Relaxed point defects in YBiAl2O6 (Pmn21)

Each is one defect in a periodic cell, named by the atoms that it adds and removes. Nearby atoms may have rearranged, and its site needn't be the most stable one. Unless it was free, the lattice is the bulk crystal's, which may come from another functional.

One interstitial Na atom (Al16Bi8NaO48Y8, charge +1), loosely relaxed in r2SCAN:
81
Lattice="0 0 -10.5164 7.4662 5.3572 -5.2582 7.4662 -5.3572 -5.2582" pbc="T T T"
O 11.181 -1.221 -18.024
O 13.349 0.132 -17.23
O 9.115 2.963 -16.904
O 11.249 1.449 -16.232
Al 9.424 1.444 -15.811
Y 7.472 4.059 -15.774
Bi 11.12 -1.553 -15.741
Al 13.061 1.336 -15.731
O 7.469 -4.489 -15.603
O 7.469 1.467 -15.51
Na 7.47 -2.615 -15.033
O 12.759 -0.187 -14.659
O 9.581 -0.105 -14.684
O 5.358 -2.932 -14.273
O 9.582 -2.929 -14.276
O 9.693 2.495 -14.281
O 7.469 -1.159 -13.588
O 7.47 3.975 -13.532
Al 5.66 -1.352 -13.178
Al 9.28 -1.351 -13.178
Al 13.019 -1.323 -13.176
Y 11.191 1.062 -13.219
Al 5.58 3.964 -13.153
Al 9.361 3.964 -13.152
Bi 7.471 1.418 -13.124
Bi 7.472 -4.019 -12.857
O 3.808 -1.258 -12.871
O 11.133 -1.257 -12.87
O 13.208 0.212 -12.102
O 5.866 0.174 -11.996
O 9.073 0.168 -11.989
O 5.989 -2.482 -11.63
O 8.949 -2.486 -11.633
O 5.898 2.876 -11.637
O 9.04 2.871 -11.642
O 3.738 1.403 -10.939
O 11.203 1.402 -10.94
Y 7.47 4.198 -10.57
Bi 3.783 -1.516 -10.528
Bi 11.154 -1.514 -10.529
Y 7.47 -1.071 -10.542
Al 1.91 1.216 -10.539
Al 13.03 1.214 -10.54
Al 5.581 1.36 -10.544
Al 9.359 1.36 -10.543
O 7.47 -4.186 -10.195
O 7.469 1.269 -10.208
O 2.217 -0.201 -9.351
O 5.359 -0.175 -9.387
O 9.581 -0.17 -9.381
O 12.722 -0.205 -9.356
O 5.302 -2.894 -8.975
O 9.639 -2.89 -8.978
O 5.325 2.452 -8.993
O 9.616 2.456 -8.997
O 7.47 -1.355 -8.252
O 7.47 3.968 -8.306
Y 3.74 1.089 -7.975
Y 11.2 1.089 -7.975
Bi 7.471 1.663 -7.999
Al 5.597 -1.353 -7.91
Al 9.343 -1.353 -7.908
Bi 7.471 -3.842 -7.768
O 3.761 -1.22 -7.507
O 5.819 0.275 -6.795
O 9.121 0.269 -6.788
O 1.592 0.129 -6.708
O 5.825 2.968 -6.382
O 5.983 -2.416 -6.308
O 8.956 -2.42 -6.311
O 3.691 1.45 -5.716
Y 7.468 -0.619 -5.645
Al 5.516 1.446 -5.295
Bi 3.822 -1.554 -5.223
Al 1.879 1.336 -5.213
O 5.359 -0.11 -4.175
O 2.182 -0.183 -4.136
O 5.25 2.49 -3.76
Al 1.922 -1.323 -2.66
Y 3.749 1.062 -2.702
O 1.732 0.207 -1.578

One interstitial Na atom (Al16Bi8NaO48Y8, charge -1), loosely relaxed in r2SCAN:
81
Lattice="0 0 -10.5164 7.4662 5.3572 -5.2582 7.4662 -5.3572 -5.2582" pbc="T T T"
O 11.186 -1.312 -18.137
O 13.25 0.144 -17.268
O 9.074 2.931 -16.775
O 11.182 1.433 -16.207
Al 9.299 -4.024 -15.811
Y 7.55 -1.255 -15.822
Al 13.019 1.357 -15.751
Bi 11.117 -1.497 -15.737
Al 9.333 1.331 -15.744
O 7.4 -4.098 -15.473
O 7.479 1.177 -15.397
O 12.754 -0.12 -14.604
O 9.483 -2.653 -14.528
O 9.645 -0.073 -14.5
O 5.288 -2.95 -14.177
O 9.669 2.483 -14.226
O 7.402 -1.392 -13.557
O 7.428 3.877 -13.611
Al 9.278 -1.342 -13.158
Y 11.197 1.043 -13.201
Al 5.567 3.961 -13.201
Bi 7.135 -3.803 -13.134
Al 5.546 -1.303 -13.082
Bi 7.526 1.528 -13.095
Al 9.299 4.018 -13.137
O 11.199 -1.359 -12.856
O 3.726 -1.2 -12.691
O 9.075 0.101 -11.952
O 13.335 0.083 -12.003
O 5.919 0.153 -11.954
O 8.979 -2.534 -11.683
O 5.922 2.843 -11.746
O 9.037 2.826 -11.691
O 5.942 -2.492 -11.618
O 11.218 1.36 -10.986
O 3.724 1.373 -10.917
Y 7.484 -1.057 -10.573
Al 13.011 1.307 -10.554
Al 5.62 1.373 -10.607
Y 7.391 4.172 -10.578
Al 9.246 -4.068 -10.501
Bi 11.215 -1.644 -10.532
Al 9.408 1.364 -10.546
Bi 3.628 -1.484 -10.371
O 7.408 -4.178 -10.161
O 7.526 1.322 -10.225
O 1.957 -0.165 -9.396
O 5.484 -0.158 -9.389
O 12.796 -0.191 -9.385
O 9.585 -0.155 -9.349
O 5.344 2.694 -9.269
O 9.622 -2.898 -9.081
O 9.863 2.622 -9.146
O 5.247 -2.898 -8.985
O 7.471 -1.445 -8.319
O 7.505 3.875 -8.302
Bi 7.691 1.449 -7.962
Al 5.614 -1.458 -7.874
Al 9.334 -1.414 -7.921
Y 11.082 1.036 -7.939
Al 5.645 4.037 -7.937
Al 9.368 3.983 -7.868
Bi 7.455 -3.877 -7.848
Y 4.796 1.221 -7.79
Na 2.389 1.296 -7.788
O 3.733 -1.066 -7.666
O 1.416 -0.038 -6.563
O 8.998 -2.631 -6.532
O 5.885 -0.113 -6.46
O 9.142 -0.08 -6.531
O 5.919 -2.59 -6.413
O 5.809 2.826 -6.364
O 3.698 1.34 -5.731
Bi 3.7 -1.373 -5.286
Y 7.447 4.279 -5.32
Al 5.655 1.251 -5.122
O 2.182 -0.128 -4.038
O 5.207 -0.145 -3.97
O 5.244 2.434 -3.773
Y 3.67 1.124 -2.65
O 1.554 0.127 -1.472

One interstitial Na atom (Al16Bi8NaO48Y8, charge -3), loosely relaxed in r2SCAN:
81
Lattice="0 0 -10.5164 7.4662 5.3572 -5.2582 7.4662 -5.3572 -5.2582" pbc="T T T"
O 11.205 -1.265 -18.183
O 13.276 -0.231 -16.88
O 9.195 2.82 -16.893
O 11.208 1.363 -16.074
Y 7.514 4.317 -15.777
Bi 11.228 -1.391 -15.742
Al 9.288 1.292 -15.658
Al 13.085 1.273 -15.605
O 7.538 -4.056 -15.517
O 7.469 1.183 -15.46
O 9.672 -0.099 -14.466
O 9.788 -2.757 -14.372
O 12.722 -0.093 -14.436
O 9.612 2.485 -14.266
O 7.501 -1.266 -13.519
O 7.485 3.907 -13.546
Na 8.475 -3.986 -13.288
Al 5.657 -1.139 -13.178
Y 11.195 1.129 -13.189
Bi 5.891 -3.949 -13.146
Al 9.362 -1.355 -13.111
Bi 7.525 1.497 -13.108
Al 5.593 3.894 -13.142
O 3.796 -1.242 -12.805
O 11.233 -1.232 -12.726
O 13.458 0.105 -12.005
O 5.959 0.137 -11.912
O 9.107 0.15 -11.921
O 5.976 2.715 -11.761
O 9.047 2.774 -11.745
O 9.054 -2.482 -11.645
O 5.851 -2.374 -11.475
O 3.766 1.355 -10.964
O 11.288 1.412 -10.967
Al 9.313 -4.01 -10.57
Y 7.54 -1.073 -10.617
Al 5.61 1.358 -10.561
Y 7.565 4.137 -10.614
Bi 3.789 -1.589 -10.527
Bi 11.26 -1.529 -10.464
Al 1.937 1.34 -10.535
Al 9.41 1.385 -10.545
O 7.462 -4.203 -10.198
O 7.494 1.317 -10.181
O 13.005 -0.236 -9.496
O 5.373 -0.136 -9.357
O 9.575 -0.116 -9.357
O 2.149 -0.095 -9.3
O 5.208 2.655 -9.199
O 9.736 2.703 -9.228
O 9.642 -2.854 -9.086
O 5.288 -2.883 -9.01
O 7.501 -1.365 -8.362
O 7.49 3.864 -8.324
Y 3.984 1.113 -7.998
Bi 7.539 -3.913 -7.851
Al 5.646 -1.402 -7.926
Al 9.342 -1.422 -7.911
Al 1.912 -1.347 -7.892
Bi 7.357 1.43 -7.949
Al 5.623 3.997 -7.864
Y 10.412 1.217 -7.723
O 3.779 -1.28 -7.646
O 6.065 -2.643 -6.626
O 1.7 -0.021 -6.574
O 9.065 -2.622 -6.508
O 5.794 -0.131 -6.48
O 9.129 -0.109 -6.482
O 5.909 2.933 -6.301
O 3.764 1.436 -5.753
Al 5.671 -3.987 -5.441
Bi 3.796 -1.319 -5.269
Y 7.451 -1.331 -5.268
Al 5.638 1.351 -5.25
O 5.547 -2.372 -4.244
O 2.176 -0.039 -3.995
O 5.223 0.077 -3.949
O 5.271 2.513 -3.792
Al 1.89 -1.331 -2.652
Y 3.696 1.192 -2.682
O 1.629 0.058 -1.422

One interstitial Na atom (Al16Bi8NaO48Y8, charge -2, atomic moments summing to 0.9 μB), loosely relaxed in r2SCAN:
81
Lattice="0 0 -10.5164 7.4662 5.3572 -5.2582 7.4662 -5.3572 -5.2582" pbc="T T T"
O 11.202 -1.218 -18.153
O 13.295 -0.22 -16.875
O 9.16 2.785 -16.945
O 11.209 1.365 -16.087
Y 7.508 4.32 -15.776
Bi 11.249 -1.433 -15.729
Al 9.288 1.291 -15.68
Al 13.089 1.258 -15.599
O 7.537 -4.059 -15.519
O 7.466 1.182 -15.441
O 9.669 -0.128 -14.514
O 9.801 -2.768 -14.356
O 12.721 -0.118 -14.443
O 9.611 2.483 -14.286
O 7.5 -1.269 -13.513
O 7.482 3.905 -13.538
Na 8.489 -3.978 -13.281
Al 5.655 -1.152 -13.189
Y 11.182 1.118 -13.189
Bi 5.949 -3.958 -13.138
Al 9.362 -1.354 -13.119
Bi 7.508 1.5 -13.112
Al 5.587 3.898 -13.133
O 3.792 -1.281 -12.818
O 11.231 -1.222 -12.722
O 13.449 0.113 -12.002
O 5.923 0.139 -11.924
O 9.112 0.157 -11.943
O 5.953 2.73 -11.724
O 9.051 2.781 -11.744
O 9.069 -2.472 -11.63
O 5.851 -2.377 -11.471
O 3.762 1.37 -10.953
O 11.283 1.423 -10.961
Al 9.321 -4.006 -10.553
Y 7.538 -1.077 -10.63
Al 9.402 1.379 -10.563
Y 7.578 4.15 -10.613
Bi 3.807 -1.606 -10.527
Bi 11.229 -1.532 -10.463
Al 1.93 1.348 -10.536
Al 5.604 1.346 -10.546
O 7.471 -4.198 -10.179
O 7.492 1.301 -10.185
O 13 -0.233 -9.488
O 9.564 -0.101 -9.353
O 2.155 -0.093 -9.29
O 5.377 -0.122 -9.331
O 9.696 2.683 -9.22
O 9.667 -2.854 -9.062
O 5.247 2.564 -9.095
O 5.28 -2.893 -9.008
O 7.503 -1.395 -8.383
O 7.491 3.874 -8.327
Y 3.879 1.061 -7.996
Al 1.906 -1.361 -7.897
Al 5.648 -1.394 -7.931
Al 9.339 -1.404 -7.906
Bi 7.395 1.457 -7.94
Al 5.62 4 -7.853
Bi 7.541 -3.888 -7.839
Y 10.503 1.226 -7.756
O 3.779 -1.29 -7.639
O 6.057 -2.607 -6.609
O 1.727 -0.008 -6.58
O 5.823 -0.034 -6.573
O 9.071 -0.032 -6.558
O 9.065 -2.576 -6.474
O 5.943 2.892 -6.343
O 3.764 1.451 -5.748
Al 5.669 -3.978 -5.436
Bi 3.764 -1.349 -5.267
Y 7.441 -1.292 -5.263
Al 5.629 1.357 -5.256
O 5.535 -2.39 -4.229
O 2.189 -0.049 -4
O 5.231 0.055 -3.981
O 5.267 2.512 -3.782
Y 3.711 1.168 -2.675
Al 1.885 -1.322 -2.649
O 1.642 0.065 -1.419

One interstitial Na atom (Al16Bi8NaO48Y8, atomic moments summing to 0.9 μB), loosely relaxed in r2SCAN:
81
Lattice="0 0 -10.5164 7.4662 5.3572 -5.2582 7.4662 -5.3572 -5.2582" pbc="T T T"
O 11.179 -1.211 -18.028
O 13.332 0.122 -17.229
O 9.089 2.966 -16.91
O 8.984 -2.387 -16.809
O 11.236 1.443 -16.233
Al 9.413 1.451 -15.812
Bi 11.106 -1.551 -15.748
Y 7.471 4.055 -15.734
O 7.47 1.466 -15.503
Na 7.472 -2.672 -15.023
O 12.765 -0.189 -14.673
O 9.561 -0.114 -14.692
O 5.361 -2.938 -14.269
O 9.58 -2.936 -14.271
O 9.676 2.484 -14.272
O 7.469 -1.203 -13.563
O 7.47 3.88 -13.518
Al 5.665 -1.357 -13.167
Al 9.275 -1.358 -13.167
Al 13.013 -1.323 -13.184
Y 11.172 1.049 -13.221
Al 5.57 3.967 -13.154
Al 9.371 3.967 -13.153
Bi 7.47 1.47 -13.099
Bi 7.47 -4.079 -12.915
O 3.809 -1.277 -12.902
O 11.132 -1.277 -12.902
O 13.122 0.226 -12.139
O 5.839 0.194 -12.006
O 9.101 0.189 -12
O 5.909 2.879 -11.629
O 9.031 2.875 -11.633
O 5.857 -2.381 -11.531
O 9.082 -2.384 -11.533
O 3.749 1.423 -10.925
O 11.192 1.421 -10.924
Bi 3.836 -1.539 -10.563
Bi 11.099 -1.536 -10.564
Al 1.928 1.206 -10.556
Al 13.014 1.204 -10.557
Y 7.47 4.23 -10.553
Al 5.611 -4.008 -10.469
Al 9.329 -4.008 -10.47
Y 7.47 -1.077 -10.545
Al 5.588 1.364 -10.537
Al 9.351 1.364 -10.537
O 7.469 1.248 -10.208
O 7.47 -4.167 -10.146
O 2.174 -0.197 -9.355
O 5.351 -0.173 -9.381
O 9.588 -0.169 -9.375
O 12.769 -0.2 -9.358
O 5.27 -2.896 -8.961
O 9.67 -2.893 -8.963
O 5.335 2.45 -8.988
O 9.606 2.454 -8.992
O 7.469 -1.368 -8.262
O 7.47 4.004 -8.294
Y 3.733 1.081 -7.985
Y 11.207 1.081 -7.986
Bi 7.47 1.667 -7.978
Al 5.604 -1.362 -7.907
Al 9.335 -1.361 -7.906
Bi 7.472 -3.903 -7.714
O 3.762 -1.211 -7.511
O 5.838 0.28 -6.794
O 9.102 0.275 -6.787
O 1.608 0.12 -6.71
O 5.852 2.969 -6.391
O 5.956 -2.384 -6.29
O 3.705 1.445 -5.717
Y 7.468 -0.635 -5.602
O 7.47 -4.472 -5.337
Al 5.526 1.453 -5.297
Bi 3.834 -1.552 -5.231
O 2.176 -0.186 -4.152
O 5.379 -0.117 -4.182
O 5.268 2.48 -3.751
Al 1.927 -1.323 -2.668
Y 3.767 1.05 -2.705
O 1.819 0.222 -1.618
